Relaxed crystal structures

HfZr3O8 (P1), relaxed in r2SCAN:
{"group": "P1", "cell": {"a": 5.062, "b": 5.088, "c": 5.276, "alpha": 89.92, "beta": 89.98, "gamma": 89.85}, "sites": [["Hf", "1a", 0, 0, 0], ["Zr", "1a", 0.0015, 0.4996, 0.5627], ["Zr", "1a", 0.534, 0.9992, 0.501], ["Zr", "1a", 0.5339, 0.4999, 0.0624], ["O", "1a", 0.1996, 0.8585, 0.6688], ["O", "1a", 0.2, 0.3551, 0.8999], ["O", "1a", 0.3337, 0.8597, 0.1672], ["O", "1a", 0.3392, 0.361, 0.4006], ["O", "1a", 0.732, 0.7508, 0.8025], ["O", "1a", 0.7329, 0.2495, 0.7626], ["O", "1a", 0.8059, 0.7519, 0.3005], ["O", "1a", 0.807, 0.2502, 0.261]]}

Zr2TiGeO8 (I-4), relaxed in r2SCAN:
{"group": "I-4", "cell": {"a": 4.92, "c": 10.524}, "sites": [["Ge", "2a", 0, 0, 0], ["Ti", "2d", 0, 0.5, 0.75], ["Zr", "2b", 0, 0, 0.5], ["Zr", "2c", 0, 0.5, 0.25], ["O", "8g", 0.1817, 0.7477, 0.0843], ["O", "8g", 0.8227, 0.7789, 0.6661]]}

GaZr2O4(AsO4) (I-4), relaxed in r2SCAN:
{"group": "I-4", "cell": {"a": 4.896, "c": 10.574}, "sites": [["As", "2a", 0, 0, 0], ["Ga", "2d", 0, 0.5, 0.75], ["Zr", "2b", 0, 0, 0.5], ["Zr", "2c", 0, 0.5, 0.25], ["O", "8g", 0.1732, 0.7551, 0.0808], ["O", "8g", 0.8231, 0.7855, 0.6644]]}

AlZr2O4(AsO4) (I-4), relaxed in r2SCAN:
{"group": "I-4", "cell": {"a": 4.858, "c": 10.529}, "sites": [["As", "2a", 0, 0, 0], ["Al", "2d", 0, 0.5, 0.75], ["Zr", "2b", 0, 0, 0.5], ["Zr", "2c", 0, 0.5, 0.25], ["O", "8g", 0.1701, 0.7505, 0.0806], ["O", "8g", 0.8279, 0.7763, 0.6665]]}

GaZr2TaO8 (I-4), relaxed in r2SCAN:
{"group": "I-4", "cell": {"a": 4.978, "c": 10.488}, "sites": [["Ta", "2a", 0, 0, 0], ["Ga", "2d", 0, 0.5, 0.75], ["Zr", "2b", 0, 0, 0.5], ["Zr", "2c", 0, 0.5, 0.25], ["O", "8g", 0.1899, 0.7255, 0.0866], ["O", "8g", 0.7963, 0.7493, 0.6588]]}

Zr3TiO8 (I-42m), relaxed in PBEsol:
{"group": "I-42m", "cell": {"a": 5.021, "c": 10.383}, "sites": [["Ti", "2a", 0, 0, 0], ["Zr", "2b", 0, 0, 0.5], ["Zr", "4d", 0, 0.5, 0.25], ["O", "8i", 0.2081, 0.2081, 0.3441], ["O", "8i", 0.2225, 0.2225, 0.0928]]}
